Relaxed point defects in Rb3Sb7Ga10 (I41md)

Each is one defect in a periodic cell, named by the atoms that it adds and removes. Nearby atoms may have rearranged, and its site needn't be the most stable one. Unless it was free, the lattice is the bulk crystal's, which may come from another functional.

One Ga vacancy (Ga39Rb12Sb28, charge +1), relaxed in r2SCAN+rVV10:
79
Lattice="11.6599 0 0 0 -11.6599 0 0 0 -16.4907" pbc="T T T"
Ga 1.251 -5.818 -16.329
Ga 10.401 -5.83 -16.334
Rb 5.838 -5.843 -15.975
Ga 3.437 -2.112 -15.553
Ga 8.23 -2.107 -15.562
Ga 3.428 -9.539 -15.539
Ga 8.229 -9.543 -15.546
Ga 2.261 -11.656 -15.037
Ga 9.407 0.001 -15.048
Rb 0.007 -8.719 -14.361
Rb 11.655 -2.931 -14.443
Ga 2.166 -5.818 -14.012
Ga 9.484 -5.832 -14.021
Sb 3.595 -3.622 -13.352
Sb 8.054 -3.623 -13.362
Sb 3.587 -8.029 -13.343
Sb 8.075 -8.045 -13.346
Sb 1.45 -11.651 -12.462
Sb 10.197 -11.658 -12.465
Sb 11.656 -5.823 -12.354
Ga 5.828 -7.097 -12.226
Ga 5.829 -4.586 -12.227
Rb 5.813 -11.595 -11.866
Ga 2.094 -9.253 -11.395
Ga 9.568 -9.247 -11.399
Ga 2.099 -2.408 -11.425
Ga 9.554 -2.405 -11.432
Ga -0.001 -8.05 -10.866
Ga 11.658 -3.588 -10.895
Rb 2.922 -5.839 -10.326
Rb 8.728 -5.843 -10.331
Ga 5.826 -8.006 -9.907
Ga 5.835 -3.651 -9.921
Sb 3.62 -9.413 -9.205
Sb 8.043 -9.419 -9.209
Sb 3.633 -2.223 -9.246
Sb 8.023 -2.219 -9.246
Sb 11.657 -7.278 -8.293
Sb 5.828 -5.822 -8.257
Sb 11.651 -4.377 -8.332
Ga 4.563 -11.658 -8.099
Ga 7.088 -11.647 -8.099
Rb 11.64 -11.541 -7.865
Ga 2.414 -3.76 -7.35
Ga 9.223 -3.756 -7.345
Ga 2.408 -7.965 -7.201
Ga 9.262 -7.971 -7.209
Ga 8.048 -5.851 -6.781
Ga 3.606 -5.845 -6.788
Rb 5.826 -8.742 -6.232
Rb 5.83 -2.87 -6.248
Ga 3.626 -11.548 -5.792
Ga 8.034 -11.526 -5.791
Sb 2.286 -2.22 -5.168
Sb 9.374 -2.2 -5.185
Sb 2.063 -9.485 -5.015
Sb 9.605 -9.472 -5.012
Sb 4.386 -5.814 -4.213
Sb 7.274 -5.815 -4.214
Sb 5.83 -11.637 -4.133
Ga 11.658 -1.897 -3.975
Rb 11.636 -6.147 -3.863
Ga 3.732 -8.271 -3.289
Ga 7.924 -8.272 -3.295
Ga 3.743 -3.407 -3.193
Ga 7.919 -3.404 -3.201
Ga 5.828 -9.423 -2.663
Ga 5.832 -2.199 -2.677
Rb 2.89 -11.646 -2.133
Rb 8.78 -11.641 -2.14
Ga 11.659 -2.218 -1.55
Ga 0.01 -9.298 -1.347
Sb 2.312 -7.986 -0.993
Sb 9.363 -7.993 -1.003
Sb 2.217 -3.602 -0.984
Sb 9.436 -3.6 -0.997
Sb 5.833 -10.186 -0.099
Sb 5.827 -1.436 -0.1
Sb 0.006 0.001 -0.019

One Ga vacancy (Ga39Rb12Sb28, charge -1), loosely relaxed in r2SCAN+rVV10:
79
Lattice="11.6599 0 0 0 -11.6599 0 0 0 -16.4907" pbc="T T T"
Sb 5.661 -10.273 -16.418
Ga 1.252 -5.834 -16.382
Ga 10.395 -5.825 -16.354
Rb 5.819 -5.955 -16.038
Ga 8.132 -9.583 -15.573
Ga 3.585 -2.192 -15.602
Ga 8.295 -2.106 -15.534
Ga 9.429 -11.635 -15.025
Ga 2.181 -0.225 -14.96
Rb 0.013 -8.713 -14.481
Rb 11.639 -2.976 -14.479
Ga 2.187 -5.871 -14.046
Ga 9.471 -5.842 -14.04
Sb 3.607 -8.133 -13.483
Sb 8.038 -8.048 -13.36
Sb 3.591 -3.634 -13.368
Sb 8.056 -3.629 -13.352
Sb 10.215 -11.656 -12.451
Sb 1.459 -11.607 -12.38
Sb 11.653 -5.828 -12.374
Ga 5.737 -7.127 -12.254
Ga 5.832 -4.607 -12.243
Rb 5.804 -11.549 -11.973
Ga 9.554 -9.241 -11.436
Ga 2.162 -9.139 -11.449
Ga 2.1 -2.406 -11.432
Ga 9.554 -2.402 -11.43
Ga 11.656 -8.055 -10.912
Ga 11.657 -3.595 -10.908
Rb 2.942 -5.827 -10.375
Rb 8.715 -5.847 -10.361
Ga 5.824 -7.998 -9.916
Ga 5.842 -3.653 -9.931
Sb 3.621 -9.411 -9.218
Sb 8.038 -9.42 -9.228
Sb 3.639 -2.22 -9.249
Sb 8.036 -2.223 -9.232
Sb 11.656 -7.274 -8.334
Sb 0.012 -4.365 -8.332
Sb 5.839 -5.821 -8.25
Ga 4.578 -11.654 -8.105
Ga 7.084 -11.645 -8.1
Rb 0.03 -11.644 -7.758
Ga 2.413 -7.909 -7.296
Ga 9.255 -7.928 -7.292
Ga 2.418 -3.715 -7.3
Ga 9.254 -3.715 -7.299
Ga 3.611 -5.817 -6.776
Ga 8.072 -5.818 -6.772
Rb 5.816 -8.745 -6.184
Rb 5.837 -2.888 -6.219
Ga 3.664 -11.653 -5.785
Ga 7.999 -11.633 -5.781
Sb 2.229 -9.447 -5.116
Sb 9.409 -9.433 -5.081
Sb 2.242 -2.196 -5.102
Sb 9.439 -2.18 -5.112
Sb 4.383 -5.828 -4.194
Sb 7.292 -5.826 -4.193
Sb 5.828 -11.64 -4.109
Ga -0.001 -10.383 -3.977
Ga 0.006 -1.225 -3.985
Rb 0.083 -5.945 -3.572
Ga 3.738 -3.412 -3.181
Ga 7.949 -3.411 -3.186
Ga 7.881 -8.253 -3.132
Ga 3.681 -8.21 -3.136
Ga 5.841 -2.234 -2.691
Ga 5.781 -9.439 -2.537
Rb 2.907 -11.629 -2.077
Rb 8.755 -11.615 -2.08
Ga 0.024 -9.382 -1.692
Ga 0.012 -2.142 -1.668
Sb 9.423 -8.052 -0.962
Sb 2.211 -3.589 -0.995
Sb 9.479 -3.58 -0.996
Sb 2.226 -8.084 -0.923
Sb 5.922 -1.465 -0.131
Sb 0.007 -11.608 -0.008

One Ga vacancy (Ga39Rb12Sb28, charge -3), loosely relaxed in r2SCAN+rVV10:
79
Lattice="11.6599 0 0 0 -11.6599 0 0 0 -16.4907" pbc="T T T"
Sb 0.103 -11.634 -16.448
Sb 5.704 -10.221 -16.44
Ga 1.28 -5.842 -16.384
Ga 10.427 -5.823 -16.355
Rb 5.468 -5.994 -16.053
Ga 8.182 -9.591 -15.587
Ga 8.291 -2.078 -15.562
Ga 3.359 -1.896 -15.502
Ga 9.481 -11.637 -15.036
Ga 2.547 -11.092 -15.049
Rb 11.643 -8.705 -14.482
Rb 0.025 -2.927 -14.481
Ga 9.471 -5.828 -14.051
Ga 2.194 -5.856 -14.033
Sb 3.587 -8.161 -13.468
Sb 8.029 -8.029 -13.378
Sb 3.607 -3.597 -13.362
Sb 8.06 -3.614 -13.369
Sb 1.445 -11.648 -12.5
Sb 10.184 -11.655 -12.441
Sb 11.658 -5.818 -12.373
Rb 5.587 -11.374 -12.274
Ga 5.726 -7.108 -12.259
Ga 5.83 -4.587 -12.243
Ga 2.118 -9.249 -11.438
Ga 9.54 -9.226 -11.447
Ga 2.122 -2.38 -11.428
Ga 9.556 -2.407 -11.435
Ga 0.001 -8.066 -10.916
Ga 0.018 -3.577 -10.906
Rb 2.947 -5.842 -10.396
Rb 8.715 -5.836 -10.377
Ga 5.826 -7.994 -9.921
Ga 5.859 -3.647 -9.931
Sb 3.618 -9.412 -9.218
Sb 8.036 -9.42 -9.234
Sb 3.661 -2.223 -9.241
Sb 8.051 -2.227 -9.225
Sb 11.657 -7.281 -8.336
Sb 0.018 -4.364 -8.33
Sb 5.844 -5.819 -8.243
Ga 4.587 -11.649 -8.111
Ga 7.091 -11.648 -8.107
Rb 0.172 -0.002 -7.787
Ga 2.419 -7.914 -7.297
Ga 9.257 -7.929 -7.303
Ga 2.43 -3.709 -7.307
Ga 9.263 -3.711 -7.295
Ga 3.608 -5.817 -6.778
Ga 8.081 -5.816 -6.769
Rb 5.83 -8.746 -6.187
Rb 5.848 -2.889 -6.207
Ga 3.68 -11.657 -5.787
Ga 8.016 -11.634 -5.787
Sb 2.248 -9.447 -5.109
Sb 9.43 -9.435 -5.095
Sb 2.249 -2.197 -5.112
Sb 9.446 -2.177 -5.11
Sb 4.39 -5.827 -4.194
Sb 7.305 -5.815 -4.192
Sb 5.848 -11.637 -4.11
Ga 0.012 -10.386 -3.968
Ga 0.013 -1.233 -3.971
Rb 0.196 -6.101 -3.496
Ga 3.746 -3.403 -3.172
Ga 7.952 -3.402 -3.173
Ga 3.711 -8.212 -3.128
Ga 7.921 -8.242 -3.145
Ga 5.846 -2.218 -2.655
Ga 5.827 -9.431 -2.556
Rb 2.925 -11.64 -2.075
Rb 8.771 -11.631 -2.039
Ga 0.029 -2.145 -1.654
Ga 0.035 -9.47 -1.646
Sb 9.468 -8.052 -0.984
Sb 2.234 -3.576 -0.974
Sb 9.489 -3.583 -0.999
Sb 2.254 -8.122 -0.903
Sb 5.868 -1.472 -0.08

One Ga vacancy (Ga39Rb12Sb28, charge -2, atomic moments summing to 0.5 μB), loosely relaxed in r2SCAN+rVV10:
79
Lattice="11.6599 0 0 0 -11.6599 0 0 0 -16.4907" pbc="T T T"
Sb 0.033 -11.623 -16.484
Sb 5.674 -10.258 -16.422
Ga 1.262 -5.847 -16.384
Ga 10.407 -5.83 -16.355
Rb 5.757 -6.013 -16.029
Ga 8.147 -9.598 -15.573
Ga 3.487 -2.095 -15.564
Ga 8.291 -2.104 -15.547
Ga 2.355 -11.557 -15.008
Ga 9.449 -11.646 -15.028
Rb 0.012 -8.724 -14.481
Rb 0.025 -2.931 -14.481
Ga 2.193 -5.869 -14.048
Ga 9.472 -5.841 -14.048
Sb 3.598 -8.146 -13.467
Sb 8.037 -8.047 -13.365
Sb 3.599 -3.628 -13.365
Sb 8.058 -3.633 -13.362
Sb 1.45 -11.636 -12.428
Sb 11.654 -5.829 -12.38
Sb 10.197 -0.005 -12.448
Ga 5.734 -7.126 -12.255
Ga 5.831 -4.606 -12.245
Rb 5.734 -11.45 -12.076
Ga 2.132 -9.201 -11.443
Ga 9.547 -9.244 -11.438
Ga 2.112 -2.401 -11.435
Ga 9.553 -2.413 -11.435
Ga 11.655 -8.062 -10.914
Ga 0.006 -3.592 -10.912
Rb 2.941 -5.844 -10.384
Rb 8.711 -5.847 -10.367
Ga 5.819 -8.001 -9.918
Ga 5.844 -3.656 -9.933
Sb 3.612 -9.414 -9.217
Sb 8.033 -9.422 -9.227
Sb 3.645 -2.225 -9.247
Sb 8.038 -2.229 -9.231
Sb 11.652 -7.277 -8.335
Sb 0.009 -4.365 -8.334
Sb 5.836 -5.825 -8.247
Ga 4.574 -11.654 -8.109
Ga 7.081 -11.65 -8.103
Rb 0.058 -11.638 -7.762
Ga 2.41 -7.914 -7.296
Ga 9.252 -7.93 -7.292
Ga 2.419 -3.714 -7.305
Ga 9.252 -3.715 -7.296
Ga 3.605 -5.819 -6.777
Ga 8.069 -5.819 -6.767
Rb 5.814 -8.745 -6.183
Rb 5.836 -2.895 -6.215
Ga 3.663 -11.658 -5.787
Ga 7.999 -11.637 -5.781
Sb 2.231 -9.45 -5.113
Sb 9.408 -9.436 -5.082
Sb 2.237 -2.199 -5.106
Sb 9.437 -2.181 -5.109
Sb 4.38 -5.829 -4.195
Sb 7.29 -5.827 -4.188
Sb 5.828 -11.642 -4.107
Ga 11.657 -10.385 -3.969
Ga 0.002 -1.23 -3.975
Rb 0.124 -6.049 -3.515
Ga 3.732 -3.411 -3.177
Ga 7.942 -3.412 -3.18
Ga 7.887 -8.255 -3.129
Ga 3.683 -8.212 -3.132
Ga 5.835 -2.232 -2.674
Ga 5.786 -9.441 -2.54
Rb 2.903 -11.637 -2.073
Rb 8.755 -11.63 -2.056
Ga 0.018 -9.432 -1.664
Ga 0.011 -2.149 -1.661
Sb 9.432 -8.06 -0.967
Sb 2.208 -3.59 -0.989
Sb 9.477 -3.589 -0.998
Sb 2.23 -8.11 -0.915
Sb 5.893 -1.478 -0.108

One Sb vacancy (Ga40Rb12Sb27, charge +1), relaxed in r2SCAN+rVV10:
79
Lattice="11.6599 0 0 0 -11.6599 0 0 0 -16.4907" pbc="T T T"
Sb 11.657 -0.007 -16.489
Ga 10.396 -5.84 -16.354
Ga 1.248 -5.834 -16.347
Rb 5.861 -5.889 -16.106
Ga 3.409 -9.569 -15.53
Ga 8.231 -9.569 -15.528
Ga 3.412 -2.108 -15.545
Ga 8.236 -2.099 -15.548
Ga 2.22 -0.008 -15.008
Ga 9.432 -0.008 -15.014
Rb 0.001 -8.743 -14.451
Rb 11.646 -2.94 -14.533
Ga 2.178 -5.827 -14.039
Ga 9.479 -5.841 -14.036
Sb 3.608 -3.638 -13.356
Sb 8.043 -3.636 -13.362
Sb 3.599 -8.032 -13.346
Sb 8.073 -8.048 -13.333
Sb 1.453 -11.657 -12.43
Sb 0.002 -5.849 -12.385
Sb 10.207 -0.003 -12.433
Ga 5.832 -7.122 -12.206
Ga 5.836 -4.605 -12.237
Rb 5.827 -11.554 -11.965
Ga 2.092 -9.238 -11.411
Ga 9.581 -9.234 -11.395
Ga 2.163 -2.401 -11.411
Ga 9.512 -2.401 -11.437
Ga 0.007 -3.548 -11.07
Ga 0.004 -8.044 -10.795
Rb 2.926 -5.832 -10.326
Rb 8.751 -5.824 -10.315
Ga 5.834 -8.001 -9.884
Ga 5.845 -3.667 -9.917
Sb 3.631 -9.443 -9.241
Sb 8.044 -9.427 -9.226
Sb 3.65 -2.232 -9.227
Sb 8.033 -2.214 -9.229
Sb 0.011 -7.017 -8.297
Sb 5.834 -5.831 -8.223
Ga 4.574 -11.654 -8.099
Ga 7.087 -11.646 -8.096
Rb 11.621 -11.395 -7.829
Ga 2.29 -8.017 -7.35
Ga 9.37 -7.997 -7.328
Ga 9.081 -3.749 -7.253
Ga 2.591 -3.767 -7.248
Ga 3.586 -6.003 -6.778
Ga 8.077 -5.972 -6.768
Rb 5.826 -8.78 -6.221
Rb 5.831 -2.881 -6.164
Ga 3.647 -11.652 -5.782
Ga 8 -11.649 -5.781
Sb 2.219 -9.46 -5.097
Sb 9.427 -9.457 -5.094
Sb 2.222 -2.202 -5.119
Sb 9.436 -2.19 -5.113
Sb 4.365 -5.846 -4.198
Sb 7.273 -5.835 -4.201
Sb 5.826 -11.648 -4.118
Ga 11.656 -10.395 -3.968
Ga 11.654 -1.24 -3.96
Rb 11.656 -5.872 -3.688
Ga 3.718 -8.243 -3.163
Ga 7.93 -8.248 -3.163
Ga 3.722 -3.421 -3.185
Ga 7.929 -3.418 -3.184
Ga 5.822 -2.223 -2.665
Ga 5.828 -9.424 -2.64
Rb 8.758 -11.657 -2.086
Rb 2.89 -0.006 -2.088
Ga -0.001 -9.495 -1.652
Ga 11.65 -2.188 -1.661
Sb 2.194 -8.073 -0.968
Sb 9.453 -8.07 -0.974
Sb 2.2 -3.612 -0.992
Sb 9.439 -3.6 -0.988
Sb 5.825 -10.216 -0.068
Sb 5.816 -1.465 -0.081

One Sb vacancy (Ga40Rb12Sb27, charge -1), relaxed in r2SCAN+rVV10:
79
Lattice="11.6599 0 0 0 -11.6599 0 0 0 -16.4907" pbc="T T T"
Sb 0.007 -11.658 -16.481
Ga 1.262 -5.828 -16.318
Ga 10.417 -5.832 -16.324
Rb 5.82 -5.859 -16.017
Ga 3.416 -9.552 -15.53
Ga 8.246 -9.552 -15.531
Ga 3.421 -2.109 -15.541
Ga 8.247 -2.101 -15.541
Ga 2.237 0.001 -15.012
Ga 9.439 -0.001 -15.014
Rb 0.007 -8.721 -14.415
Rb 11.659 -2.927 -14.444
Ga 2.158 -5.814 -13.99
Ga 9.518 -5.827 -13.991
Sb 3.598 -8.023 -13.336
Sb 8.079 -8.036 -13.339
Sb 3.606 -3.621 -13.342
Sb 8.08 -3.621 -13.335
Sb 1.459 -11.65 -12.434
Sb 10.212 -0.009 -12.43
Sb 0.007 -5.796 -12.282
Ga 5.836 -7.061 -12.23
Ga 5.849 -4.572 -12.227
Rb 5.813 -11.637 -11.836
Ga 2.092 -9.243 -11.397
Ga 9.571 -9.248 -11.4
Ga 2.158 -2.384 -11.39
Ga 9.561 -2.405 -11.371
Ga 11.652 -8.075 -10.782
Ga 0.052 -3.52 -10.721
Rb 2.917 -5.833 -10.314
Rb 8.748 -5.833 -10.303
Ga 5.824 -7.978 -9.908
Ga 5.845 -3.655 -9.915
Sb 7.997 -9.46 -9.256
Sb 3.653 -9.443 -9.246
Sb 3.669 -2.213 -9.227
Sb 8.018 -2.223 -9.218
Sb 11.648 -7.174 -8.276
Sb 5.819 -5.807 -8.231
Ga 4.574 -11.656 -8.089
Ga 7.07 -11.658 -8.088
Rb 0.02 -11.542 -7.864
Ga 2.129 -3.721 -7.49
Ga 9.35 -8.078 -7.356
Ga 9.398 -3.76 -7.389
Ga 2.324 -8.016 -7.34
Ga 3.46 -5.858 -6.851
Ga 8.147 -5.946 -6.837
Rb 5.812 -8.757 -6.239
Rb 5.803 -2.905 -6.23
Ga 3.63 -0.017 -5.79
Ga 8.008 -0.001 -5.788
Sb 2.192 -2.242 -5.161
Sb 2.222 -9.47 -5.094
Sb 9.418 -9.47 -5.082
Sb 9.45 -2.217 -5.144
Sb 4.35 -5.834 -4.262
Sb 7.284 -5.826 -4.256
Sb 5.825 0.001 -4.129
Ga 11.658 -10.422 -3.968
Ga 11.658 -1.272 -3.977
Rb 11.653 -5.821 -3.77
Ga 3.724 -8.227 -3.182
Ga 7.923 -8.231 -3.176
Ga 3.708 -3.432 -3.207
Ga 7.944 -3.435 -3.201
Ga 5.824 -2.241 -2.682
Ga 5.825 -9.424 -2.65
Rb 2.885 -0.016 -2.112
Rb 8.771 -0.005 -2.103
Ga 0.008 -9.485 -1.662
Ga 11.652 -2.182 -1.66
Sb 2.206 -8.056 -0.972
Sb 9.46 -8.049 -0.981
Sb 2.208 -3.612 -0.984
Sb 9.446 -3.606 -0.977
Sb 5.837 -10.212 -0.072
Sb 5.826 -1.465 -0.089

One Sb vacancy (Ga40Rb12Sb27, charge -3), relaxed in r2SCAN+rVV10:
79
Lattice="11.6599 0 0 0 -11.6599 0 0 0 -16.4907" pbc="T T T"
Ga 1.255 -5.83 -16.372
Ga 10.401 -5.822 -16.372
Rb 5.718 -5.675 -15.883
Ga 8.235 -9.544 -15.58
Ga 8.236 -2.106 -15.572
Ga 3.398 -9.579 -15.547
Ga 3.415 -2.131 -15.505
Ga 9.419 -11.651 -15.07
Ga 2.21 -0.016 -14.976
Rb 11.629 -2.92 -14.51
Rb 11.657 -8.722 -14.442
Ga 2.132 -5.843 -14.042
Ga 9.51 -5.811 -14.04
Sb 3.581 -8.047 -13.372
Sb 8.052 -8.009 -13.405
Sb 8.075 -3.589 -13.359
Sb 3.46 -3.621 -13.272
Sb 10.134 -11.628 -12.485
Sb 0.009 -5.711 -12.356
Sb 1.371 -0.097 -12.384
Ga 5.817 -7.058 -12.273
Ga 5.799 -4.54 -12.285
Rb 5.877 -0.134 -11.87
Ga 2.063 -9.306 -11.452
Ga 9.573 -9.197 -11.483
Ga 9.972 -2.537 -11.383
Ga 1.323 -2.86 -11.066
Ga 0.002 -7.984 -10.941
Rb 2.936 -5.876 -10.358
Rb 8.755 -5.794 -10.386
Ga 5.839 -7.995 -9.953
Ga 5.845 -3.637 -9.955
Sb 3.637 -9.442 -9.269
Sb 8.05 -9.416 -9.275
Sb 3.604 -2.21 -9.322
Sb 8.099 -2.22 -9.312
Sb 0.019 -7.139 -8.359
Rb 11.657 -11.466 -8.264
Sb 5.861 -5.819 -8.288
Ga 7.109 -0.006 -8.153
Ga 0.076 -4.33 -8.104
Ga 4.588 -0.042 -8.146
Ga 9.398 -3.715 -7.45
Ga 2.409 -7.907 -7.357
Ga 9.293 -7.899 -7.36
Ga 2.387 -3.703 -7.428
Ga 3.606 -5.791 -6.842
Ga 8.119 -5.768 -6.839
Rb 5.838 -8.755 -6.281
Rb 5.858 -2.882 -6.313
Ga 8.025 -11.637 -5.841
Ga 3.663 0.001 -5.829
Sb 9.444 -9.437 -5.152
Sb 2.244 -2.22 -5.17
Sb 9.458 -2.203 -5.202
Sb 2.235 -9.442 -5.148
Sb 4.386 -5.833 -4.259
Sb 7.302 -5.812 -4.265
Sb 5.847 -11.651 -4.155
Ga 0.012 -10.409 -4.02
Ga 0.008 -1.26 -4.038
Rb 11.637 -5.599 -3.68
Ga 3.726 -8.23 -3.214
Ga 7.95 -8.229 -3.216
Ga 3.738 -3.415 -3.221
Ga 7.96 -3.404 -3.244
Ga 5.84 -9.413 -2.684
Ga 5.843 -2.235 -2.695
Rb 8.775 -11.656 -2.135
Rb 2.905 -0.015 -2.122
Ga 0.018 -9.483 -1.701
Ga 0.003 -2.156 -1.703
Sb 2.212 -8.069 -1.008
Sb 9.474 -8.052 -1.024
Sb 2.212 -3.596 -1.012
Sb 9.453 -3.585 -1.033
Sb 5.82 -10.202 -0.105
Sb 5.812 -1.462 -0.1
Sb 0.008 -11.648 -0.023

One Sb vacancy (Ga40Rb12Sb27, charge +2, atomic moments summing to 0.4 μB), relaxed in r2SCAN+rVV10:
79
Lattice="11.6599 0 0 0 -11.6599 0 0 0 -16.4907" pbc="T T T"
Ga 1.244 -5.832 -16.299
Ga 10.41 -5.832 -16.298
Rb 5.864 -5.858 -16.039
Ga 3.401 -2.145 -15.554
Ga 8.281 -2.138 -15.556
Ga 3.4 -9.528 -15.533
Ga 8.269 -9.527 -15.549
Ga 2.27 -0.001 -14.972
Ga 9.408 -0.007 -14.985
Rb 0.006 -8.8 -14.49
Rb 0.002 -2.867 -14.494
Ga 2.169 -5.826 -13.999
Ga 9.484 -5.835 -14
Sb 3.588 -8.035 -13.332
Sb 8.084 -8.046 -13.339
Sb 3.58 -3.623 -13.337
Sb 8.066 -3.622 -13.344
Sb 1.439 -11.655 -12.395
Sb 11.656 -5.828 -12.359
Sb 10.197 -0.007 -12.4
Ga 5.83 -7.093 -12.224
Ga 5.829 -4.569 -12.224
Rb 5.836 -11.646 -11.822
Ga 2.098 -9.249 -11.388
Ga 9.564 -9.242 -11.393
Ga 2.093 -2.414 -11.395
Ga 9.551 -2.417 -11.397
Ga 0 -8.053 -10.896
Ga 11.656 -3.605 -10.892
Rb 2.925 -5.824 -10.327
Rb 8.726 -5.831 -10.329
Ga 5.826 -8.003 -9.9
Ga 5.833 -3.654 -9.904
Sb 3.625 -9.422 -9.205
Sb 8.035 -9.425 -9.21
Sb 3.631 -2.224 -9.218
Sb 8.027 -2.232 -9.213
Sb 11.654 -7.281 -8.32
Sb 11.657 -4.375 -8.318
Sb 5.828 -5.821 -8.238
Ga 7.089 -11.654 -8.08
Ga 4.574 0 -8.08
Rb 0.053 -0.019 -7.989
Ga 2.415 -7.914 -7.29
Ga 9.246 -7.921 -7.287
Ga 2.404 -3.726 -7.287
Ga 9.24 -3.725 -7.291
Ga 3.609 -5.823 -6.761
Ga 8.046 -5.823 -6.757
Rb 5.827 -8.764 -6.205
Rb 5.83 -2.889 -6.205
Ga 3.665 -11.659 -5.759
Ga 7.994 -11.652 -5.76
Sb 2.241 -9.45 -5.094
Sb 9.409 -9.454 -5.087
Sb 2.245 -2.198 -5.084
Sb 9.424 -2.191 -5.096
Rb 11.588 -5.83 -4.537
Sb 4.373 -5.835 -4.186
Sb 7.274 -5.827 -4.188
Sb 5.829 -11.654 -4.087
Ga 0.001 -10.406 -4.03
Ga 0.001 -1.218 -4.027
Ga 3.745 -8.243 -3.16
Ga 7.907 -8.243 -3.154
Ga 3.754 -3.416 -3.159
Ga 7.913 -3.414 -3.172
Ga 5.829 -9.446 -2.609
Ga 5.832 -2.21 -2.623
Rb 8.853 -11.657 -2.028
Rb 2.807 0.001 -2.022
Ga 0.009 -9.221 -1.846
Ga 0 -2.411 -1.835
Sb 2.23 -8.02 -0.966
Sb 9.438 -8.008 -0.979
Sb 2.227 -3.655 -0.976
Sb 9.443 -3.651 -0.991
Sb 5.839 -10.213 -0.043
Sb 5.828 -1.461 -0.049

One Sb vacancy (Ga40Rb12Sb27, charge -2, atomic moments summing to 0.5 μB), loosely relaxed in r2SCAN+rVV10:
79
Lattice="11.6599 0 0 0 -11.6599 0 0 0 -16.4907" pbc="T T T"
Ga 1.262 -5.819 -16.376
Ga 10.41 -5.821 -16.384
Rb 5.601 -5.698 -15.943
Ga 3.418 -9.551 -15.563
Ga 8.245 -9.541 -15.582
Ga 8.25 -2.094 -15.557
Ga 3.417 -2.111 -15.525
Ga 9.438 -11.639 -15.062
Ga 2.231 -11.649 -15.034
Rb 0.005 -8.688 -14.467
Rb 11.641 -2.916 -14.51
Ga 9.523 -5.835 -14.054
Ga 2.12 -5.826 -14.037
Sb 3.589 -8.019 -13.382
Sb 8.051 -8.013 -13.407
Sb 8.104 -3.614 -13.361
Sb 3.477 -3.596 -13.289
Sb 1.422 -11.638 -12.464
Sb 10.219 -11.597 -12.497
Sb 0 -5.716 -12.357
Ga 5.821 -7.053 -12.273
Ga 5.811 -4.533 -12.28
Rb 5.763 -0.148 -11.92
Ga 2.078 -9.235 -11.45
Ga 9.562 -9.192 -11.471
Ga 9.912 -2.456 -11.391
Ga 1.543 -2.559 -11.258
Ga 11.653 -7.979 -10.95
Rb 8.758 -5.805 -10.37
Rb 2.902 -5.828 -10.346
Ga 5.832 -7.993 -9.957
Ga 5.84 -3.654 -9.946
Sb 3.633 -9.435 -9.277
Sb 8.032 -9.426 -9.282
Sb 3.57 -2.259 -9.293
Sb 8.094 -2.243 -9.295
Sb 0.005 -7.181 -8.354
Sb 5.843 -5.829 -8.284
Ga 4.561 -0.04 -8.155
Ga 7.088 -0.014 -8.169
Rb 0.077 -11.552 -7.982
Ga 0.018 -4.408 -8.018
Ga 2.403 -7.924 -7.355
Ga 9.276 -7.919 -7.362
Ga 2.331 -3.752 -7.391
Ga 9.359 -3.739 -7.417
Ga 3.596 -5.813 -6.828
Ga 8.095 -5.793 -6.828
Rb 5.834 -8.765 -6.277
Rb 5.845 -2.899 -6.292
Ga 8.016 -11.658 -5.851
Ga 3.661 -0.018 -5.825
Sb 9.435 -9.453 -5.161
Sb 2.243 -2.234 -5.159
Sb 9.45 -2.218 -5.19
Sb 2.241 -9.458 -5.149
Sb 4.391 -5.839 -4.25
Sb 7.302 -5.826 -4.252
Sb 5.846 -0.009 -4.163
Ga 0.009 -10.414 -4.028
Ga 0.005 -1.265 -4.039
Rb 0.015 -5.737 -3.655
Ga 3.735 -8.24 -3.216
Ga 7.95 -8.245 -3.22
Ga 3.745 -3.423 -3.208
Ga 7.958 -3.417 -3.226
Ga 5.843 -9.43 -2.691
Ga 5.848 -2.24 -2.685
Rb 8.775 -11.659 -2.141
Rb 2.91 -0.012 -2.132
Ga 0.02 -9.475 -1.716
Ga 0.002 -2.15 -1.705
Sb 2.216 -8.058 -1.017
Sb 9.476 -8.051 -1.032
Sb 2.212 -3.587 -1.011
Sb 9.463 -3.579 -1.02
Sb 5.834 -10.2 -0.109
Sb 5.826 -1.456 -0.093
Sb 0.012 -11.634 -0.037
